Relaxed structures from a DFT study of interstitial H near the interface of Al2O3 on Si(001)

They can include metastable forms and reference structures, such as a clean host or a free molecule. Learned potentials proposed many of the starting structures, and made any amorphous part.

A periodic cell (Al54H5O93Si104, net moment 1 μB), relaxed in r2SCAN:
256
Lattice="10.8885 0 0 0 10.8885 0 0.0498 0.3116 31.9149" pbc="T T T"
O 1.369 4.165 0.075
O 3.941 7.056 0.108
O 9.421 1.475 0.266
Si 0.172 5.236 0.54
Si 5.027 5.892 0.549
Si 5.942 10.368 0.515
Si 10.584 0.418 0.705
Si 8.173 2.505 0.651
Si 2.483 3.124 0.738
Si 7.674 8.71 0.679
Si 2.96 8.196 0.793
Si 6.663 1.301 1.902
Si 9.452 4.128 1.878
Si 1.3 6.892 1.858
Si 6.721 6.932 1.875
Si 9.461 9.616 1.901
Si 1.342 1.497 1.985
Si 4.025 4.302 1.998
Si 4.249 9.627 2.039
Si 5.38 2.806 3.228
Si 8.124 5.55 3.196
Si 10.846 8.244 3.228
Si 2.759 0.105 3.261
Si 8.141 0.106 3.33
Si 10.81 2.829 3.334
Si 2.64 5.61 3.349
Si 5.483 8.233 3.418
Si 6.778 4.172 4.58
Si 9.476 6.903 4.612
Si 1.345 9.62 4.587
Si 4.045 1.487 4.659
Si 9.487 1.464 4.695
Si 1.304 4.201 4.675
Si 4.038 6.918 4.708
Si 6.83 9.618 4.729
Si 5.423 0.119 6.019
Si 10.885 0.088 5.984
Si 2.678 2.833 6.017
Si 8.121 2.845 6.009
Si 5.422 5.521 5.985
Si 10.839 5.565 6.013
Si 8.177 8.25 6.05
Si 2.681 8.293 6.019
Si 1.331 1.453 7.375
Si 6.783 1.478 7.389
Si 4.062 4.184 7.359
Si 9.491 4.195 7.377
Si 1.332 6.922 7.379
Si 6.779 6.882 7.371
Si 4.051 9.639 7.378
Si 9.545 9.63 7.375
Si 2.692 0.099 8.739
Si 8.174 0.106 8.723
Si 5.414 2.843 8.728
Si 10.851 2.816 8.727
Si 2.713 5.549 8.716
Si 8.146 5.55 8.743
Si 5.42 8.26 8.722
Si 10.885 8.288 8.744
Si 4.06 1.469 10.067
Si 9.512 1.459 10.131
Si 1.34 4.185 10.064
Si 6.793 4.182 10.099
Si 4.073 6.894 10.103
Si 9.505 6.944 10.081
Si 1.339 9.634 10.131
Si 6.81 9.62 10.068
Si 5.468 0.135 11.381
Si 2.679 2.799 11.409
Si 10.877 5.58 11.391
Si 8.119 2.809 11.473
Si 5.485 5.569 11.463
Si 2.702 8.249 11.451
Si 8.159 8.283 11.465
Si 10.87 10.989 11.513
Si 4.106 4.128 12.7
Si 9.494 4.248 12.727
Si 4.126 9.652 12.692
Si 1.316 6.896 12.817
Si 6.782 1.42 12.866
Si 1.358 1.476 12.855
Si 6.856 6.924 12.877
Si 9.472 9.637 12.89
Si 2.764 5.472 14
Si 10.802 2.907 14.07
Si 5.485 8.391 14.099
Si 2.805 10.94 14.089
Si 5.381 2.789 14.155
Si 8.23 5.538 14.232
Si 10.828 8.239 14.21
Si 8.111 10.994 14.318
Si 4.058 6.975 15.232
Si 1.412 4.148 15.377
Si 1.385 9.639 15.423
Si 9.461 1.638 15.55
Si 6.787 4.121 15.484
Si 4.066 1.41 15.584
Si 9.558 6.878 15.727
Si 6.713 9.62 15.749
Si 0.421 0.588 16.461
Si 5.603 5.829 16.502
Si 2.134 2.246 16.573
Si 2.627 8.108 16.663
Si 0.505 5.76 16.776
Si 7.905 2.716 17.031
Si 5.58 0.384 17.115
Si 7.943 8.053 17.061
O 1.551 6.972 17.267
O 6.787 6.759 17.416
O 6.951 1.353 17.53
H 4.827 5.334 17.669
O 3.603 8.683 17.806
H 0.102 0.315 17.894
O 2.229 2.35 18.246
O 0.433 4.984 18.223
O 8.181 3.406 18.443
O 8.437 8.699 18.466
O 5.219 0.31 18.764
Al 6.411 6.23 19.188
Al 1.688 0.86 19.3
Al 1.181 3.632 19.255
O 1.573 10.037 19.286
Al 7.035 0.897 19.414
O 2.639 4.724 19.494
Al 3.786 8.289 19.478
O 8.807 0.643 19.616
O 5.481 7.637 19.559
O 5.636 4.756 19.704
O 8.005 5.727 19.733
Al 1.233 6.092 19.658
O 0.435 2.064 19.774
O 10.739 7.247 20.041
O 2.301 7.499 20.028
Al 8.674 9.687 19.97
Al 7.521 3.887 20.105
O 6.589 2.303 20.318
Al 0.912 8.802 20.351
O 6.926 10.203 20.412
O 2.992 1.023 20.509
Al 4.074 4.517 20.462
Al 4.528 11.025 20.468
Al 9.852 1.659 20.64
O 0.464 4.721 20.592
Al 9.134 6.74 20.622
O 4.357 9.336 20.796
O 10.24 9.696 20.814
Al 6.135 8.563 21.043
O 9.082 3.223 21.093
O 8.167 8.207 21.119
O 4.228 3.111 21.524
O 6.201 6.791 21.823
O 3.519 5.547 21.924
O 5.224 0.771 21.996
Al 2.962 1.938 22.016
Al 5.896 2.537 22.035
O 6.944 4.128 21.994
O 10.559 0.996 22.145
Al 10.456 4.587 22.066
O 1.441 9.226 22.116
O 9.11 5.797 22.151
O 1.666 3.162 22.338
Al 10.729 10.074 22.539
Al 4.743 6.519 22.699
O 6.337 9.191 22.801
O 7.42 1.739 22.883
Al 8.373 3.207 22.873
Al 2.253 4.729 22.876
Al 8.281 8.531 22.917
Al 6.75 10.982 22.906
O 0.79 5.685 23.012
Al 7.254 5.692 22.995
O 10.066 8.362 23.204
O 2.165 0.98 23.269
O 4.066 7.972 23.309
O 8.469 10.307 23.325
Al 0.552 2.032 23.369
O 10.142 3.327 23.352
Al 2.516 8.769 23.386
O 5.281 2.757 23.916
Al 0.1 7.048 23.924
O 5.55 5.617 23.954
O 7.781 7.223 24.003
O 7.986 4.428 24.209
Al 5.062 9.217 24.272
O 3.016 4.22 24.398
O 0.075 10.692 24.351
O 5.835 10.865 24.532
Al 4.797 4.255 24.637
O 1.56 7.843 24.582
O 3.258 9.835 24.628
Al 9.282 10.615 24.876
Al 2.041 0.375 24.968
Al 5.035 1.424 25.006
O 0.956 2.143 25.266
O 10.324 6.206 25.33
Al 8.911 5.131 25.474
O 3.388 1.549 25.558
Al 7.462 7.762 25.655
O 5.772 8.33 25.684
Al 2.372 3.122 25.752
O 8.488 9.315 25.828
O 8.858 1.138 26.033
Al 2.053 8.374 26.22
O 4.601 4.359 26.424
O 7.818 6.154 26.42
O 5.891 1.995 26.483
O 1.563 10.144 26.493
O 9.92 4.13 26.572
O 1.924 4.846 26.629
O 3.536 7.419 26.759
Al 0.306 5.667 26.851
Al 9.72 2.466 27.024
Al 3.516 5.685 27.034
Al 7.38 1.363 27.06
O 0.86 7.435 27.201
Al 5.237 8.077 27.431
O 2.892 2.831 27.614
Al 4.809 2.882 27.605
Al 8.283 9.607 27.581
O 7.286 8.217 27.781
Al 0.564 10.749 27.792
O 8.163 2.58 28.044
O 10.012 9.701 27.998
O 10.778 1.514 28.114
O 7.158 10.883 28.121
O 5.698 6.472 28.241
Al 7.675 6.507 28.166
O 4.768 9.405 28.389
Al 10.73 8.066 28.506
Al 1.961 4.175 28.625
O 0.446 5.06 28.596
O 9.477 6.882 28.57
O 4.57 1.342 28.727
O 3.381 5.232 28.795
Al 2.857 1.545 28.888
O 5.703 3.747 28.892
O 1.875 10.994 29.02
Al 5.53 10.737 29.117
O 8.074 5.11 29.225
Al 7.39 3.522 29.381
Al 5.048 5.344 29.424
Al 9.871 5.353 29.609
O 1.776 2.727 29.728
O 0.685 8.646 29.829
Al 0.18 2.005 29.882
O 10.025 3.416 30.044
Al 1.399 10.014 30.468
H 9.24 3.202 30.599
O 5.741 10.882 30.83
O 0.299 0.534 30.98
O 7.668 3.096 31.04
O 5.501 5.535 31.05
O 10.335 6.026 31.128
H 8.111 8.648 31.192
H 3.33 2.784 31.57
O 2.523 9.646 31.656

A periodic cell (Al54H5O93Si104, net moment 1 μB), relaxed in r2SCAN:
256
Lattice="10.8885 0 0 0 10.8885 0 0.0498 0.3116 31.9149" pbc="T T T"
O 1.475 4.258 0.039
O 4.061 7.115 0.099
Si 8.148 2.462 0.169
H 8.38 3.928 0.275
Si 0.262 5.298 0.544
Si 5.111 5.923 0.525
Si 5.994 10.434 0.49
Si 7.749 8.79 0.64
Si 10.654 0.508 0.69
Si 2.58 3.201 0.699
Si 3.06 8.269 0.72
Si 6.868 1.397 1.803
Si 1.398 6.985 1.804
Si 6.834 6.976 1.825
Si 9.497 9.736 1.886
Si 1.442 1.57 1.961
Si 4.109 4.366 1.992
Si 4.329 9.683 2.012
Si 9.787 4.294 2.143
Si 5.535 2.879 3.15
Si 2.861 0.173 3.234
Si 8.233 5.639 3.215
Si 0.052 8.349 3.169
Si 8.221 0.203 3.323
Si 2.72 5.686 3.322
Si 0.118 2.852 3.439
Si 5.577 8.278 3.372
Si 4.182 1.565 4.598
Si 6.879 4.241 4.56
Si 9.584 7.012 4.591
Si 1.438 9.696 4.557
Si 9.586 1.516 4.71
Si 1.459 4.28 4.716
Si 4.133 6.98 4.679
Si 6.907 9.688 4.691
Si 0.095 0.141 5.983
Si 5.511 0.183 5.989
Si 2.838 2.901 6.012
Si 8.216 2.916 5.996
Si 0.045 5.645 5.991
Si 5.517 5.586 5.963
Si 8.272 8.344 6.027
Si 2.772 8.359 5.986
Si 1.443 1.524 7.342
Si 6.875 6.959 7.337
Si 4.135 9.709 7.348
Si 6.873 1.54 7.364
Si 4.185 4.253 7.364
Si 9.583 4.273 7.353
Si 1.426 6.991 7.356
Si 9.637 9.698 7.371
Si 2.779 0.161 8.72
Si 8.259 0.172 8.707
Si 0.059 2.884 8.694
Si 5.517 2.901 8.726
Si 2.804 5.613 8.696
Si 8.23 5.618 8.721
Si 0.082 8.344 8.731
Si 5.505 8.329 8.692
Si 4.144 1.529 10.049
Si 1.427 4.25 10.041
Si 6.888 9.687 10.048
Si 9.596 1.53 10.1
Si 6.882 4.251 10.085
Si 4.16 6.962 10.078
Si 9.59 7 10.065
Si 1.422 9.695 10.108
Si 5.542 0.192 11.377
Si 2.764 2.864 11.396
Si 0.064 5.628 11.382
Si 2.784 8.31 11.435
Si 8.229 8.336 11.448
Si 0.049 0.156 11.485
Si 8.204 2.876 11.457
Si 5.556 5.627 11.451
Si 4.181 4.191 12.703
Si 9.563 4.306 12.726
Si 4.204 9.701 12.687
Si 1.422 1.533 12.82
Si 6.85 1.497 12.847
Si 1.4 6.946 12.793
Si 6.922 6.979 12.865
Si 9.539 9.695 12.861
Si 2.838 5.529 14.018
Si 10.86 2.95 14.072
Si 5.544 8.43 14.114
Si 2.869 11.001 14.072
Si 5.463 2.871 14.177
Si 8.287 5.581 14.241
Si 10.891 8.285 14.176
Si 8.165 0.156 14.288
Si 4.161 6.982 15.27
Si 1.46 4.199 15.375
Si 1.448 9.682 15.379
Si 9.509 1.667 15.534
Si 6.839 4.202 15.549
Si 4.111 1.482 15.57
Si 9.609 6.951 15.695
Si 6.779 9.688 15.728
Si 0.471 0.613 16.422
Si 2.169 2.291 16.582
Si 2.679 8.143 16.627
Si 5.695 5.911 16.654
Si 0.526 5.809 16.764
Si 7.982 8.103 17.038
Si 5.596 0.431 17.101
Si 7.96 2.729 17.055
O 1.582 7.019 17.174
O 6.859 6.909 17.3
O 6.968 1.384 17.519
H 4.897 5.369 17.771
O 3.603 8.725 17.805
H 0.159 0.327 17.852
O 2.191 2.354 18.246
O 0.43 5.034 18.205
O 8.527 8.751 18.408
O 8.293 3.346 18.486
O 5.192 0.37 18.737
Al 1.61 0.843 19.285
Al 1.059 3.62 19.254
O 1.501 10.018 19.28
Al 7.023 0.88 19.414
Al 3.739 8.259 19.46
O 8.784 0.606 19.609
O 2.501 4.666 19.591
O 5.44 7.612 19.599
O 0.346 2.042 19.702
Al 1.163 6.044 19.747
O 5.428 4.689 19.823
O 7.924 5.611 19.86
Al 8.65 9.634 19.943
Al 6.262 6.151 20.033
O 2.254 7.466 20.002
O 10.693 7.204 20.091
Al 7.626 3.774 20.151
O 6.581 2.287 20.321
O 6.908 10.159 20.32
Al 0.863 8.772 20.356
Al 4.439 11.083 20.424
O 2.892 1.035 20.509
Al 9.827 1.595 20.641
Al 3.909 4.419 20.566
O 0.274 4.678 20.573
Al 9.121 6.632 20.701
O 4.288 9.387 20.711
O 10.179 9.627 20.81
Al 6.032 8.703 20.976
O 8.08 8.105 21.09
O 9.068 3.13 21.166
O 4.137 3.025 21.615
O 6.108 6.607 21.787
O 5.231 0.717 21.931
O 3.409 5.487 21.995
O 10.588 0.923 22.072
Al 2.815 1.903 22.051
Al 5.849 2.485 22.067
O 6.926 4.045 22.058
Al 10.424 4.442 22.137
O 1.385 9.189 22.115
O 9.076 5.691 22.231
O 1.52 3.112 22.355
Al 10.654 10.017 22.522
O 6.226 9.122 22.745
Al 4.653 6.452 22.752
O 7.368 1.658 22.915
Al 8.198 8.428 22.899
Al 6.676 10.918 22.927
Al 8.325 3.108 22.977
Al 2.165 4.643 22.959
O 0.715 5.606 23.048
Al 7.217 5.561 23.102
O 9.992 8.288 23.176
O 2.165 0.903 23.325
O 3.981 7.944 23.272
O 8.36 10.199 23.271
O 10.072 3.183 23.442
Al 2.425 8.748 23.422
Al 0.439 1.837 23.489
O 5.262 2.702 23.955
O 5.479 5.545 23.984
Al 10.9 6.983 23.951
O 7.649 7.128 23.97
O 7.948 4.335 24.313
Al 4.975 9.16 24.283
O 10.802 10.746 24.261
O 2.967 4.112 24.413
O 5.728 10.807 24.505
O 1.461 7.825 24.594
Al 4.729 4.18 24.693
O 3.195 9.763 24.705
Al 9.177 10.416 24.845
Al 2.089 0.415 25.073
Al 5.018 1.388 25.068
O 1 2.053 25.283
O 10.241 6.166 25.359
Al 8.872 5.053 25.592
O 3.397 1.558 25.694
Al 7.397 7.649 25.665
O 5.706 8.265 25.65
O 8.575 8.993 25.719
Al 2.287 3.147 25.844
O 8.569 0.551 26.162
Al 1.975 8.409 26.229
O 5.822 1.959 26.54
O 4.461 4.313 26.466
O 7.721 6.068 26.471
O 1.431 10.191 26.458
O 1.841 4.903 26.55
O 9.922 4.225 26.779
O 3.455 7.419 26.769
Al 0.276 5.723 26.914
Al 7.336 1.334 27.091
Al 3.385 5.682 27.063
O 0.771 7.499 27.219
Al 5.179 8.098 27.422
Al 8.223 9.73 27.37
Al 4.675 2.82 27.642
O 2.695 2.87 27.733
O 7.238 8.267 27.688
Al 0.4 10.82 27.762
O 7.967 2.701 27.932
Al 9.69 2.95 27.919
O 9.924 9.691 27.99
Al 7.59 6.559 28.201
O 7.05 10.895 28.199
O 10.612 1.493 28.311
O 5.641 6.527 28.279
O 4.677 9.428 28.359
Al 10.615 8.098 28.535
O 9.391 6.864 28.606
O 0.491 5.209 28.697
O 4.4 1.336 28.776
O 3.304 5.261 28.847
O 5.564 3.759 28.878
Al 1.889 4.184 28.877
Al 2.673 1.524 28.96
O 1.77 10.919 28.964
Al 5.447 10.75 29.115
Al 7.254 3.533 29.347
O 7.911 5.156 29.321
Al 4.994 5.362 29.416
O 9.847 3.473 29.628
Al 9.777 5.361 29.641
O 1.616 2.685 29.9
O 0.536 8.566 29.936
Al 10.82 2.064 30.154
Al 1.364 9.94 30.417
O 7.397 2.509 30.715
O 5.65 10.839 30.844
O 0.35 0.447 31.047
O 5.503 5.502 31.045
O 10.261 5.932 31.206
H 8.231 8.734 31.172
H 3.439 2.887 31.53
O 2.605 9.636 31.526
O 9.765 2.065 31.873

A periodic cell (Al54H5O93Si104, charge -1), relaxed in r2SCAN:
256
Lattice="10.8885 0 0 0 10.8885 0 0.0498 0.3116 31.9149" pbc="T T T"
O 4.002 7.085 0.122
H 0.945 4.326 0.264
Si 3.036 2.986 0.353
Si 8.313 2.565 0.546
Si 5.124 5.944 0.5
Si 5.975 10.413 0.492
Si 10.849 5.401 0.569
Si 10.672 0.443 0.683
Si 2.992 8.244 0.689
Si 7.736 8.78 0.653
Si 6.826 1.327 1.848
Si 1.474 1.689 1.751
Si 1.308 6.964 1.779
Si 6.773 7.011 1.848
Si 9.418 4.19 1.917
Si 4.145 4.305 1.909
Si 9.479 9.715 1.909
Si 4.252 9.691 1.975
Si 2.788 0.239 3.139
Si 0.016 2.892 3.219
Si 5.514 2.855 3.165
Si 2.678 5.616 3.209
Si 8.115 5.618 3.209
Si 0.017 8.332 3.182
Si 8.181 0.148 3.352
Si 5.496 8.301 3.359
Si 1.403 9.729 4.508
Si 4.121 1.55 4.568
Si 9.576 1.536 4.624
Si 6.813 4.231 4.585
Si 1.359 4.256 4.598
Si 4.059 6.944 4.609
Si 9.529 6.974 4.561
Si 6.846 9.659 4.703
Si 0.05 0.154 5.937
Si 2.742 2.89 5.94
Si 5.436 5.58 5.947
Si 10.895 5.624 5.947
Si 2.727 8.355 5.925
Si 5.456 0.179 5.974
Si 8.2 2.906 5.96
Si 8.215 8.3 6.008
Si 1.391 1.517 7.316
Si 6.836 1.538 7.329
Si 4.092 4.241 7.318
Si 9.552 4.261 7.33
Si 6.814 6.936 7.325
Si 1.379 6.992 7.308
Si 4.09 9.687 7.319
Si 9.584 9.693 7.321
Si 2.735 0.15 8.688
Si 8.213 0.164 8.677
Si 0.02 2.878 8.68
Si 5.461 2.901 8.678
Si 2.747 5.617 8.668
Si 8.188 5.603 8.696
Si 0.036 8.345 8.688
Si 5.462 8.322 8.678
Si 4.106 1.521 10.018
Si 1.385 4.25 10.025
Si 9.549 6.998 10.034
Si 6.849 9.682 10.03
Si 9.552 1.521 10.077
Si 6.831 4.242 10.056
Si 4.115 6.955 10.059
Si 1.376 9.689 10.08
Si 5.504 0.192 11.359
Si 2.735 2.863 11.374
Si 8.157 2.869 11.434
Si 0.022 5.63 11.363
Si 5.519 5.624 11.433
Si 2.744 8.31 11.415
Si 8.196 8.333 11.43
Si 10.901 0.153 11.465
Si 4.153 4.185 12.692
Si 9.521 4.304 12.705
Si 4.166 9.702 12.674
Si 1.391 1.533 12.799
Si 6.812 1.495 12.838
Si 1.365 6.947 12.777
Si 9.506 9.694 12.847
Si 6.888 6.978 12.85
Si 2.809 5.53 14.001
Si 10.826 2.951 14.051
Si 5.515 8.436 14.103
Si 2.841 11.011 14.065
Si 5.436 2.872 14.18
Si 8.255 5.579 14.23
Si 10.867 8.292 14.165
Si 8.131 0.155 14.277
Si 4.139 6.979 15.258
Si 1.428 4.2 15.356
Si 1.427 9.69 15.375
Si 9.483 1.664 15.52
Si 4.082 1.487 15.581
Si 6.82 4.199 15.556
Si 9.583 6.957 15.677
Si 6.745 9.697 15.729
Si 0.442 0.616 16.424
Si 2.135 2.302 16.59
Si 2.669 8.151 16.619
Si 0.508 5.822 16.741
Si 5.674 5.912 16.654
Si 7.962 8.11 17.028
Si 5.572 0.445 17.128
Si 7.953 2.724 17.067
O 1.561 7.034 17.15
O 6.84 6.915 17.287
O 6.953 1.387 17.535
H 0.115 0.328 17.849
H 4.878 5.374 17.774
O 3.598 8.718 17.801
O 0.425 5.051 18.178
O 2.165 2.383 18.251
O 8.522 8.762 18.386
O 8.325 3.337 18.49
O 5.168 0.389 18.765
Al 1.602 0.881 19.302
Al 0.987 3.659 19.278
O 1.498 10.057 19.277
Al 7.012 0.872 19.448
Al 3.746 8.262 19.462
O 8.773 0.597 19.625
O 5.444 7.613 19.612
O 0.318 2.06 19.706
O 2.428 4.685 19.66
Al 1.135 6.082 19.747
O 5.344 4.731 19.831
O 7.917 5.586 19.882
Al 8.649 9.603 19.948
O 2.247 7.492 19.997
Al 6.254 6.139 20.068
O 10.688 7.255 20.079
Al 7.691 3.754 20.181
O 6.592 2.311 20.323
O 6.912 10.13 20.312
Al 0.865 8.811 20.363
Al 4.399 0.218 20.462
O 0.121 4.761 20.518
O 2.857 1.07 20.553
Al 3.86 4.446 20.615
Al 9.83 1.559 20.668
Al 9.169 6.56 20.728
O 4.275 9.4 20.713
O 10.178 9.65 20.816
Al 6.021 8.701 20.991
O 8.12 8.074 21.093
O 9.097 3.097 21.205
O 4.12 3.04 21.655
O 6.122 6.627 21.805
O 5.267 0.728 21.918
O 3.422 5.535 22.033
O 10.621 0.918 22.086
Al 2.703 2.013 22.057
Al 5.852 2.505 22.088
O 6.945 4.051 22.065
O 1.39 9.239 22.127
O 1.478 3.299 22.21
Al 10.533 4.38 22.173
O 9.107 5.64 22.269
Al 10.627 10.018 22.54
O 6.22 9.142 22.747
Al 4.685 6.467 22.791
O 7.398 1.665 22.915
Al 8.229 8.417 22.891
Al 6.688 10.933 22.913
Al 8.355 3.118 22.996
Al 2.189 4.701 23.009
O 0.732 5.646 23.074
Al 7.254 5.554 23.127
O 10.017 8.296 23.2
O 8.371 10.201 23.221
O 3.999 7.953 23.302
O 2.1 1.046 23.38
Al 2.453 8.782 23.416
O 10.103 3.133 23.505
Al 0.331 1.699 23.666
O 5.322 2.713 23.977
O 5.502 5.532 24.001
Al 10.917 6.996 24.012
O 7.662 7.139 23.967
O 7.987 4.33 24.332
Al 5.008 9.198 24.281
O 10.699 10.834 24.283
O 2.979 4.038 24.401
O 5.797 10.838 24.525
O 1.482 7.881 24.597
O 3.263 9.869 24.603
Al 4.733 4.172 24.714
Al 9.077 10.492 24.841
Al 2.218 0.471 25.119
Al 5.109 1.423 25.123
O 1.031 2.007 25.431
O 10.261 6.171 25.417
Al 8.899 5.056 25.623
O 3.48 1.59 25.743
Al 7.407 7.663 25.665
O 5.726 8.295 25.655
O 8.537 9.051 25.682
Al 2.29 3.186 25.948
O 8.535 0.616 26.193
Al 1.993 8.394 26.247
O 1.793 4.939 26.435
O 7.699 6.063 26.429
O 1.488 10.187 26.409
O 4.439 4.323 26.472
O 5.872 2.028 26.604
O 3.483 7.418 26.708
O 9.883 4.223 26.869
Al 0.28 5.702 27.039
Al 3.304 5.675 27.031
Al 7.343 1.367 27.211
O 0.852 7.486 27.248
Al 5.164 8.059 27.407
Al 8.236 9.741 27.364
Al 4.671 2.856 27.711
O 7.325 8.255 27.684
Al 0.413 10.842 27.693
O 2.755 2.921 27.83
O 9.96 9.677 27.92
Al 9.673 2.953 28.02
O 7.952 2.644 28.2
Al 7.621 6.543 28.157
O 7.051 10.861 28.223
O 10.553 1.454 28.327
O 5.703 6.539 28.265
O 9.524 6.755 28.406
O 4.688 9.384 28.366
Al 10.639 8.091 28.494
O 4.407 1.302 28.787
O 0.622 5.151 28.823
O 3.326 5.401 28.769
O 1.76 10.879 28.915
Al 2.665 1.507 28.956
O 5.561 3.785 28.975
Al 5.437 10.72 29.113
O 7.978 5.201 29.282
Al 2.061 4.27 29.433
Al 4.965 5.43 29.422
Al 7.244 3.645 29.533
Al 9.831 5.351 29.618
O 9.893 3.466 29.713
O 0.488 8.524 29.941
O 1.576 2.502 29.974
Al 10.787 1.979 30.166
Al 1.333 9.904 30.366
O 5.712 10.87 30.832
O 0.266 0.335 31.028
O 2.893 4.318 31.012
O 5.631 5.67 30.994
O 7.483 3.152 31.157
O 10.073 6.1 31.16
H 8.208 8.705 31.189
O 2.587 9.603 31.468
H 3.958 2.153 31.842
O 9.725 1.965 31.902
